Relaxed structures: InCr4NiSe8

In InCr4NiSe8, every Cr atom was replaced by Ti, V, Mn or Co. Each began in the structure of InCr4NiSe8, and the atoms and the lattice relaxed within its symmetry.

InCr4NiSe8 (F-43m), spin-polarized, relaxed in PBEsol (our DFT code) (doubtful):
{"group": "F-43m", "cell": {"a": 10.418}, "sites": [["Cr", "16e", 0.1308, 0.1308, 0.6308], ["In", "4c", 0.25, 0.25, 0.25], ["Ni", "4a", 0, 0, 0], ["Se", "16e", 0.1088, 0.1088, 0.3912], ["Se", "16e", 0.1297, 0.1297, 0.8703]]}

InTi4NiSe8 (F-43m), spin-polarized, relaxed in vdW-DF2 (VASP) (doubtful):
{"group": "F-43m", "cell": {"a": 11.041}, "sites": [["In", "4d", 0.25, 0.25, 0.75], ["Ni", "4a", 0, 0, 0], ["Se", "16e", 0.1103, 0.1103, 0.6103], ["Se", "16e", 0.1269, 0.1269, 0.1269], ["Ti", "16e", 0.1379, 0.1379, 0.3621]]}

InTi4NiSe8 (F-43m), spin-polarized, relaxed in r2SCAN (our DFT code) (doubtful):
{"group": "F-43m", "cell": {"a": 10.685}, "sites": [["In", "4c", 0.25, 0.25, 0.25], ["Ni", "4a", 0, 0, 0], ["Se", "16e", 0.1111, 0.1111, 0.3889], ["Se", "16e", 0.1254, 0.1254, 0.8746], ["Ti", "16e", 0.1383, 0.1383, 0.6383]]}

InV4NiSe8 (F-43m), spin-polarized, relaxed in vdW-DF2 (VASP) (doubtful):
{"group": "F-43m", "cell": {"a": 10.922}, "sites": [["In", "4c", 0.25, 0.25, 0.25], ["Ni", "4a", 0, 0, 0], ["Se", "16e", 0.109, 0.109, 0.391], ["Se", "16e", 0.1276, 0.1276, 0.8724], ["V", "16e", 0.1368, 0.1368, 0.6368]]}

InV4NiSe8 (F-43m), spin-polarized, relaxed in r2SCAN (our DFT code) (doubtful):
{"group": "F-43m", "cell": {"a": 10.578}, "sites": [["In", "4c", 0.25, 0.25, 0.25], ["Ni", "4a", 0, 0, 0], ["Se", "16e", 0.1098, 0.1098, 0.3902], ["Se", "16e", 0.1263, 0.1263, 0.8737], ["V", "16e", 0.1359, 0.1359, 0.6359]]}

InMn4NiSe8 (F-43m), spin-polarized, relaxed in vdW-DF2 (VASP) (doubtful):
{"group": "F-43m", "cell": {"a": 11.043}, "sites": [["In", "4c", 0.25, 0.25, 0.25], ["Mn", "16e", 0.1305, 0.1305, 0.6305], ["Ni", "4a", 0, 0, 0], ["Se", "16e", 0.1105, 0.1105, 0.3895], ["Se", "16e", 0.1299, 0.1299, 0.8701]]}

InMn4NiSe8 (F-43m), spin-polarized, relaxed in r2SCAN (our DFT code) (doubtful):
{"group": "F-43m", "cell": {"a": 10.735}, "sites": [["In", "4c", 0.25, 0.25, 0.25], ["Mn", "16e", 0.1298, 0.1298, 0.6298], ["Ni", "4a", 0, 0, 0], ["Se", "16e", 0.1122, 0.1122, 0.3878], ["Se", "16e", 0.1284, 0.1284, 0.8716]]}

InCo4NiSe8 (F-43m), relaxed in vdW-DF2 (VASP):
{"group": "F-43m", "cell": {"a": 10.58}, "sites": [["Co", "16e", 0.1278, 0.1278, 0.6278], ["In", "4c", 0.25, 0.25, 0.25], ["Ni", "4a", 0, 0, 0], ["Se", "16e", 0.1063, 0.1063, 0.3937], ["Se", "16e", 0.136, 0.136, 0.864]]}

InCo4NiSe8 (F-43m), relaxed in r2SCAN (our DFT code):
{"group": "F-43m", "cell": {"a": 10.143}, "sites": [["Co", "16e", 0.1274, 0.1274, 0.3726], ["In", "4d", 0.25, 0.25, 0.75], ["Ni", "4a", 0, 0, 0], ["Se", "16e", 0.1063, 0.1063, 0.6063], ["Se", "16e", 0.1356, 0.1356, 0.1356]]}

InTi4NiSe8 (F-43m), held on the lattice of InCr4NiSe8, spin-polarized, relaxed in PBEsol (our DFT code):
{"group": "F-43m", "cell": {"a": 10.418}, "sites": [["In", "4c", 0.25, 0.25, 0.25], ["Ni", "4a", 0, 0, 0], ["Se", "16e", 0.1099, 0.1099, 0.3901], ["Se", "16e", 0.1234, 0.1234, 0.8766], ["Ti", "16e", 0.1401, 0.1401, 0.6401]]}

InTi4NiSe8 (F-43m), held on the lattice of InCr4NiSe8, spin-polarized, relaxed in vdW-DF2 (VASP) (doubtful):
{"group": "F-43m", "cell": {"a": 10.963}, "sites": [["In", "4c", 0.25, 0.25, 0.25], ["Ni", "4a", 0, 0, 0], ["Se", "16e", 0.1104, 0.1104, 0.3896], ["Se", "16e", 0.1264, 0.1264, 0.8736], ["Ti", "16e", 0.1382, 0.1382, 0.6382]]}

InTi4NiSe8 (F-43m), held on the lattice of InCr4NiSe8, spin-polarized, relaxed in r2SCAN (our DFT code) (doubtful):
{"group": "F-43m", "cell": {"a": 10.603}, "sites": [["In", "4c", 0.25, 0.25, 0.25], ["Ni", "4a", 0, 0, 0], ["Se", "16e", 0.1111, 0.1111, 0.3889], ["Se", "16e", 0.1249, 0.1249, 0.8751], ["Ti", "16e", 0.1385, 0.1385, 0.6385]]}
